Relaxed structures from a DFT study of atomic H adsorbed on TiN(111), with a full layer of O in the places of the next N

They can include metastable forms and reference structures, such as a clean host or a free molecule. Learned potentials proposed many of the starting structures, and made any amorphous part.

A slab (HN36O24Ti48), relaxed in r2SCAN+rVV10 with the first 48 atoms held:
109
Lattice="10.3475 0 0 -5.1737 8.9612 0 0 0 26" pbc="T T F"
O 1.725 0 5
O 6.898 0 5
O -0.862 1.494 5
O 4.311 1.494 5
O 1.725 2.987 5
O 6.898 2.987 5
O -0.862 4.481 5
O 4.311 4.481 5
O -3.449 5.974 5
O 1.725 5.974 5
O -0.862 7.468 5
O 4.311 7.468 5
Ti 3.449 0 5.95
Ti 8.623 0 5.95
Ti 0.862 1.494 5.95
Ti 6.036 1.494 5.95
Ti -1.725 2.987 5.95
Ti 3.449 2.987 5.95
Ti 0.862 4.481 5.95
Ti 6.036 4.481 5.95
Ti -1.725 5.974 5.95
Ti 3.449 5.974 5.95
Ti -4.311 7.468 5.95
Ti 0.862 7.468 5.95
N 0 0 7.17
N 5.174 0 7.17
N 2.587 1.494 7.17
N 7.761 1.494 7.17
N 0 2.987 7.17
N 5.174 2.987 7.17
N -2.587 4.481 7.17
N 2.587 4.481 7.17
N 0 5.974 7.17
N 5.174 5.974 7.17
N -2.587 7.468 7.17
N 2.587 7.468 7.17
Ti 1.725 0 8.389
Ti 6.898 0 8.389
Ti -0.862 1.494 8.389
Ti 4.311 1.494 8.389
Ti 1.725 2.987 8.389
Ti 6.898 2.987 8.389
Ti -0.862 4.481 8.389
Ti 4.311 4.481 8.389
Ti -3.449 5.974 8.389
Ti 1.725 5.974 8.389
Ti -0.862 7.468 8.389
Ti 4.311 7.468 8.389
N 3.455 0.001 9.61
N 8.625 0.001 9.61
N 0.862 1.493 9.612
N 6.038 1.496 9.611
N -1.727 2.992 9.611
N 3.45 2.986 9.612
N 0.86 4.48 9.611
N 6.034 4.484 9.611
N -1.724 5.977 9.611
N 3.447 5.971 9.61
N -4.312 7.47 9.611
N 0.866 7.468 9.611
Ti 0 0.001 10.822
Ti 5.186 0.001 10.83
Ti 2.584 1.487 10.825
Ti 7.769 1.492 10.829
Ti -0.004 2.982 10.825
Ti 5.174 2.989 10.812
Ti -2.593 4.492 10.83
Ti 2.582 4.473 10.827
Ti 0.001 5.974 10.812
Ti 5.171 5.984 10.831
Ti -2.593 7.475 10.829
Ti 2.596 7.471 10.833
N 1.726 0.002 12.064
N 6.883 0.002 12.055
N -0.861 1.495 12.064
N 4.308 1.497 12.062
N 1.733 3.001 12.052
N 6.898 2.985 12.062
N -0.857 4.48 12.062
N 4.315 4.482 12.062
N -3.44 5.962 12.055
N 1.724 5.978 12.063
N -0.864 7.466 12.062
N 4.313 7.47 12.064
Ti 8.559 0.003 13.229
Ti 0.901 1.56 13.23
Ti -4.277 7.414 13.227
Ti 3.445 0.011 13.321
Ti 6.044 1.502 13.307
Ti -1.713 2.989 13.318
Ti 3.462 2.999 13.31
Ti 0.867 4.499 13.312
Ti 6.042 4.488 13.31
Ti -1.72 5.985 13.308
Ti 3.459 5.99 13.311
Ti 0.868 7.477 13.307
O 5.168 0 14.234
O 2.588 1.491 14.238
O 7.763 1.5 14.239
O -0.002 2.987 14.238
O 5.174 2.986 14.238
O -2.584 4.476 14.234
O 2.586 4.478 14.234
O -0.001 5.973 14.238
O 5.169 5.971 14.241
O -2.583 7.473 14.239
O 2.587 7.462 14.242
O 0.002 0.002 14.372
H 0 0 15.336

A slab (HN36O24Ti48), relaxed in rev-vdW-DF2 with the first 48 atoms held:
109
Lattice="10.362 0 0 -5.181 8.9737 0 0 0 26.0364" pbc="T T F"
O 1.727 0 5.007
O 6.908 0 5.007
O -0.863 1.496 5.007
O 4.317 1.496 5.007
O 1.727 2.991 5.007
O 6.908 2.991 5.007
O -0.863 4.487 5.007
O 4.317 4.487 5.007
O -3.454 5.982 5.007
O 1.727 5.982 5.007
O -0.863 7.479 5.007
O 4.317 7.479 5.007
Ti 3.454 0 5.958
Ti 8.635 0 5.958
Ti 0.863 1.496 5.958
Ti 6.045 1.496 5.958
Ti -1.727 2.991 5.958
Ti 3.454 2.991 5.958
Ti 0.863 4.487 5.958
Ti 6.045 4.487 5.958
Ti -1.727 5.982 5.958
Ti 3.454 5.982 5.958
Ti -4.317 7.479 5.958
Ti 0.863 7.479 5.958
N 0 0 7.18
N 5.181 0 7.18
N 2.591 1.496 7.18
N 7.772 1.496 7.18
N 0 2.991 7.18
N 5.181 2.991 7.18
N -2.591 4.487 7.18
N 2.591 4.487 7.18
N 0 5.982 7.18
N 5.181 5.982 7.18
N -2.591 7.479 7.18
N 2.591 7.479 7.18
Ti 1.727 0 8.401
Ti 6.908 0 8.401
Ti -0.863 1.496 8.401
Ti 4.317 1.496 8.401
Ti 1.727 2.991 8.401
Ti 6.908 2.991 8.401
Ti -0.863 4.487 8.401
Ti 4.317 4.487 8.401
Ti -3.454 5.982 8.401
Ti 1.727 5.982 8.401
Ti -0.863 7.479 8.401
Ti 4.317 7.479 8.401
N 3.454 -0.001 9.624
N 8.637 0.002 9.624
N 0.862 1.501 9.623
N 6.045 1.494 9.624
N -1.728 2.994 9.624
N 3.453 2.991 9.625
N 0.864 4.49 9.624
N 6.043 4.484 9.623
N -1.727 5.985 9.623
N 3.457 5.983 9.624
N -4.315 7.479 9.623
N 0.869 7.479 9.624
Ti 0.009 0 10.843
Ti 2.587 1.491 10.84
Ti 7.772 1.497 10.829
Ti -0.004 3.002 10.844
Ti 5.178 2.986 10.842
Ti -2.593 4.496 10.847
Ti 2.592 4.489 10.829
Ti -0.005 5.99 10.844
Ti 5.191 5.985 10.845
Ti -2.589 7.479 10.839
Ti 2.602 7.48 10.844
Ti -0.003 8.969 10.84
N 1.729 0.003 12.078
N 6.906 0.004 12.077
N 4.326 1.51 12.067
N 9.499 1.494 12.077
N 1.732 2.991 12.077
N 6.912 2.993 12.077
N -0.854 4.475 12.069
N 4.317 4.491 12.077
N -3.453 5.984 12.078
N 1.726 5.982 12.076
N -0.862 7.481 12.078
N 4.303 7.48 12.069
Ti 3.492 0.065 13.249
Ti -1.693 5.93 13.246
Ti 5.982 7.481 13.244
Ti 8.641 0.01 13.327
Ti 0.874 1.497 13.333
Ti 6.056 1.508 13.326
Ti -1.723 3 13.323
Ti 3.458 3.006 13.326
Ti 0.867 4.497 13.325
Ti 6.053 4.502 13.326
Ti 3.457 5.99 13.326
Ti 0.859 7.488 13.33
O 0.002 0.003 14.264
O 5.181 0 14.264
O 2.589 1.495 14.264
O 7.772 1.494 14.264
O 0.003 2.987 14.26
O 5.18 2.99 14.26
O 2.59 4.487 14.264
O 7.768 4.485 14.267
O 0.002 5.986 14.265
O 5.18 5.98 14.266
O 2.587 7.478 14.26
O -2.587 7.48 14.397
H -2.589 7.477 15.372

A slab (HN36O24Ti48), relaxed in vdW-DF2 with the first 48 atoms held:
109
Lattice="10.6041 0 0 -5.3021 9.1834 0 0 0 26.6448" pbc="T T F"
O 1.768 0 5.124
O 7.069 0 5.124
O -0.883 1.531 5.124
O 4.418 1.531 5.124
O 1.768 3.061 5.124
O 7.069 3.061 5.124
O -0.883 4.592 5.124
O 4.418 4.592 5.124
O -3.535 6.122 5.124
O 1.768 6.122 5.124
O -0.883 7.653 5.124
O 4.418 7.653 5.124
Ti 3.534 0 6.098
Ti 8.837 0 6.098
Ti 0.883 1.531 6.098
Ti 6.186 1.531 6.098
Ti -1.768 3.061 6.098
Ti 3.534 3.061 6.098
Ti 0.883 4.592 6.098
Ti 6.186 4.592 6.098
Ti -1.768 6.122 6.098
Ti 3.534 6.122 6.098
Ti -4.418 7.653 6.098
Ti 0.883 7.653 6.098
N 0 0 7.348
N 5.302 0 7.348
N 2.651 1.531 7.348
N 7.953 1.531 7.348
N 0 3.061 7.348
N 5.302 3.061 7.348
N -2.651 4.592 7.348
N 2.651 4.592 7.348
N 0 6.122 7.348
N 5.302 6.122 7.348
N -2.651 7.653 7.348
N 2.651 7.653 7.348
Ti 1.768 0 8.597
Ti 7.069 0 8.597
Ti -0.883 1.531 8.597
Ti 4.418 1.531 8.597
Ti 1.768 3.061 8.597
Ti 7.069 3.061 8.597
Ti -0.883 4.592 8.597
Ti 4.418 4.592 8.597
Ti -3.535 6.122 8.597
Ti 1.768 6.122 8.597
Ti -0.883 7.653 8.597
Ti 4.418 7.653 8.597
N 3.534 0 9.849
N 8.839 0.002 9.848
N 0.881 1.537 9.847
N 6.187 1.528 9.849
N -1.769 3.063 9.848
N 3.532 3.061 9.849
N 0.884 4.595 9.848
N 6.183 4.586 9.847
N -1.767 6.124 9.848
N 3.538 6.122 9.848
N -4.417 7.654 9.848
N 0.891 7.653 9.848
Ti 0.01 0.002 11.092
Ti 2.643 1.524 11.09
Ti 7.953 1.531 11.076
Ti 5.295 3.048 11.097
Ti -0.008 3.077 11.1
Ti -2.657 4.601 11.097
Ti 2.652 4.592 11.076
Ti -0.004 6.131 11.093
Ti 5.313 6.121 11.095
Ti -2.65 7.654 11.085
Ti 2.669 7.654 11.099
Ti -0.002 9.174 11.09
N 4.425 1.543 12.345
N -0.875 4.581 12.348
N 4.405 7.655 12.348
N 1.77 0 12.357
N 7.066 0.004 12.355
N 9.72 1.527 12.355
N 1.773 3.06 12.355
N 7.074 3.062 12.355
N 4.417 4.596 12.355
N -3.533 6.125 12.358
N 1.766 6.12 12.355
N -0.885 7.655 12.358
Ti 8.843 0.013 13.646
Ti 3.58 0.077 13.557
Ti 6.201 1.545 13.646
Ti -1.761 3.07 13.643
Ti 3.539 3.08 13.645
Ti 0.89 4.604 13.645
Ti -1.727 6.061 13.553
Ti 3.537 6.13 13.646
Ti 6.113 7.657 13.551
Ti 0.896 1.532 13.659
Ti 6.196 4.61 13.652
Ti 0.879 7.665 13.657
O 0.003 0.01 14.572
O 2.646 1.533 14.572
O 7.953 1.53 14.574
O 0.004 3.057 14.568
O 5.301 3.06 14.567
O 2.651 4.592 14.574
O 7.946 4.588 14.575
O 0.008 6.129 14.573
O 5.302 6.115 14.574
O 2.648 7.654 14.568
O 0.004 9.181 14.572
O -2.648 7.654 14.71
H -2.65 7.651 15.682

A slab (HN36O24Ti48), relaxed in RPBE with the first 48 atoms held:
109
Lattice="10.4686 0 0 -5.2343 9.066 0 0 0 26.3042" pbc="T T F"
O 1.745 0 5.058
O 6.979 0 5.058
O -0.872 1.512 5.058
O 4.361 1.512 5.058
O 1.745 3.022 5.058
O 6.979 3.022 5.058
O -0.872 4.533 5.058
O 4.361 4.533 5.058
O -3.489 6.044 5.058
O 1.745 6.044 5.058
O -0.872 7.555 5.058
O 4.361 7.555 5.058
Ti 3.489 0 6.02
Ti 8.724 0 6.02
Ti 0.872 1.512 6.02
Ti 6.107 1.512 6.02
Ti -1.745 3.022 6.02
Ti 3.489 3.022 6.02
Ti 0.872 4.533 6.02
Ti 6.107 4.533 6.02
Ti -1.745 6.044 6.02
Ti 3.489 6.044 6.02
Ti -4.361 7.555 6.02
Ti 0.872 7.555 6.02
N 0 0 7.254
N 5.234 0 7.254
N 2.617 1.512 7.254
N 7.852 1.512 7.254
N 0 3.022 7.254
N 5.234 3.022 7.254
N -2.617 4.533 7.254
N 2.617 4.533 7.254
N 0 6.044 7.254
N 5.234 6.044 7.254
N -2.617 7.555 7.254
N 2.617 7.555 7.254
Ti 1.745 0 8.487
Ti 6.979 0 8.487
Ti -0.872 1.512 8.487
Ti 4.361 1.512 8.487
Ti 1.745 3.022 8.487
Ti 6.979 3.022 8.487
Ti -0.872 4.533 8.487
Ti 4.361 4.533 8.487
Ti -3.489 6.044 8.487
Ti 1.745 6.044 8.487
Ti -0.872 7.555 8.487
Ti 4.361 7.555 8.487
N 8.726 0.002 9.723
N 0.87 1.516 9.723
N 6.107 1.509 9.724
N -1.747 3.025 9.724
N 3.488 3.022 9.724
N 0.873 4.536 9.723
N 6.105 4.529 9.723
N -1.745 6.046 9.723
N 3.493 6.044 9.724
N -4.359 7.556 9.724
N 0.878 7.555 9.723
N -1.745 9.065 9.725
Ti 7.851 1.512 10.94
Ti 2.619 4.533 10.94
Ti 0.009 0 10.955
Ti 2.612 1.505 10.952
Ti -0.007 3.035 10.959
Ti 5.229 3.011 10.956
Ti -2.621 4.542 10.959
Ti 5.244 6.044 10.957
Ti -0.005 6.051 10.956
Ti -2.616 7.556 10.954
Ti 2.632 7.555 10.958
Ti -0.002 9.059 10.952
N 1.747 0.003 12.206
N 6.977 0.005 12.202
N 4.37 1.525 12.192
N 9.596 1.509 12.202
N 1.75 3.022 12.202
N 6.983 3.024 12.202
N -0.863 4.523 12.195
N 4.362 4.538 12.202
N -3.487 6.047 12.205
N 1.744 6.043 12.202
N -0.872 7.558 12.206
N 4.348 7.558 12.195
Ti 3.535 0.078 13.385
Ti -1.703 5.984 13.381
Ti 6.034 7.56 13.379
Ti 8.729 0.015 13.464
Ti 0.887 1.513 13.473
Ti 6.123 1.531 13.464
Ti -1.735 3.032 13.462
Ti 3.497 3.045 13.464
Ti 0.88 4.545 13.463
Ti 6.119 4.556 13.465
Ti 3.491 6.057 13.464
Ti 0.866 7.57 13.47
O 0 0.007 14.409
O 5.238 0.002 14.409
O 2.616 1.514 14.409
O 7.852 1.51 14.41
O 0.004 3.017 14.405
O 5.234 3.022 14.405
O 2.617 4.533 14.41
O 7.849 4.53 14.413
O 0.007 6.047 14.41
O 5.232 6.041 14.412
O 2.613 7.556 14.405
O -2.613 7.558 14.546
H -2.616 7.554 15.517
